Relaxed structures from a DFT study of gaseous RhFCl; name: chlorofluororhodium

They can include metastable forms and fragments. An ion may have rearranged or come apart. Learned potentials proposed many of the starting structures.

The neutral form of RhFCl (1 Cl, 1 F and 1 Rh atoms, quartet), relaxed in ωB97X-D3(BJ):
3
pbc="F F F"
Rh -0.072 -0.082 -0.023
F -1.171 -1.504 -0.486
Cl 1.243 1.587 0.509

The cation of RhFCl (1 Cl, 1 F and 1 Rh atoms, charge +1, triplet), relaxed in ωB97X-D3(BJ):
3
pbc="F F F"
Rh -0.072 -0.033 -0.078
F -1.255 -0.555 -1.29
Cl 1.327 0.588 1.368

The anion of RhFCl (1 Cl, 1 F and 1 Rh atoms, charge -1, triplet), relaxed in ωB97X-D3(BJ):
3
pbc="F F F"
Rh -0.066 -0.076 -0.029
F -1.335 -1.488 -0.592
Cl 1.401 1.565 0.62
